Relaxed structures: P-3m1 CaMg2N2(0001) on P-3m1 SrMg2N2(0001)

1 cell of CaMg2N2(0001) on 1 of SrMg2N2(0001), with [1-210] along [11-20]; the film is strained by +2.3% and +2.3% in the plane and −1.3% along its normal. The learned potential PET-MAD placed the film on the substrate, for up to three pairs of terminations. DFT then relaxed up to 6 Å on each side of the interface, with the rest of the substrate held and the rest of the film rigid, and the same atoms of each slab alone.

The interface (3 Ca, 12 Mg, 12 N and 3 Sr atoms), relaxed in r2SCAN+rVV10:
30
Lattice="3.6027 0 0 -1.8013 3.12 0 0 0 50.4" pbc="T T F"
Mg 1.801 1.041 7.602
N 0 2.079 8.186
Sr 0.009 0.006 9.955
N 1.803 1.04 11.746
Mg 0 2.08 12.296
Mg 1.801 1.04 13.95
N 0 2.08 14.511
Sr 0 0 16.29
N 1.801 1.04 18.069
Mg 0 2.08 18.63
Mg 1.801 1.039 20.284
N 0 2.079 20.851
Sr 1.802 3.117 22.617
N 1.802 1.037 24.392
Mg 0 2.077 24.949
Mg 1.802 1.036 26.608
N 0 2.076 27.168
Ca 1.802 3.115 28.753
N 1.801 1.034 30.347
Mg 0 2.074 30.897
Mg 1.801 1.034 32.564
N 0 2.074 33.114
Ca 1.801 3.114 34.712
N 1.801 1.035 36.31
Mg 0 2.074 36.86
Mg 1.801 1.035 38.522
N 0 2.075 39.06
Ca -0.001 0.002 40.664
N 1.8 1.036 42.249
Mg -0.002 2.076 42.823

The slab of P-3m1 SrMg2N2(0001) alone (6 Mg, 6 N and 3 Sr atoms), relaxed in r2SCAN+rVV10:
15
Lattice="3.6027 0 0 -1.8013 3.12 0 0 0 30.72" pbc="T T F"
Mg 1.801 1.041 6.671
N 0 2.079 7.255
Sr 0.009 0.006 9.024
N 1.803 1.04 10.815
Mg 0 2.08 11.365
Mg 1.801 1.04 13.019
N 0 2.08 13.58
Sr 0 0 15.359
N 1.801 1.04 17.138
Mg 0 2.08 17.699
Mg 1.801 1.04 19.357
N 0 2.08 19.919
Sr 0.001 0 21.697
N 1.802 1.039 23.454
Mg 0 2.079 24.044

The strained slab of P-3m1 CaMg2N2(0001) alone (3 Ca, 6 Mg and 6 N atoms), relaxed in r2SCAN+rVV10:
15
Lattice="3.6027 0 0 -1.8013 3.12 0 0 0 30.24" pbc="T T F"
Mg 1.801 1.032 7.002
N -0.001 2.072 7.588
Ca 1.801 3.112 9.158
N 1.801 1.031 10.753
Mg -0.001 2.071 11.305
Mg 1.801 1.031 12.973
N -0.001 2.071 13.522
Ca 1.801 3.111 15.121
N 1.801 1.032 16.718
Mg 0 2.071 17.268
Mg 1.801 1.032 18.93
N 0 2.072 19.469
Ca 1.8 3.119 21.073
N 1.8 1.033 22.658
Mg -0.002 2.073 23.232
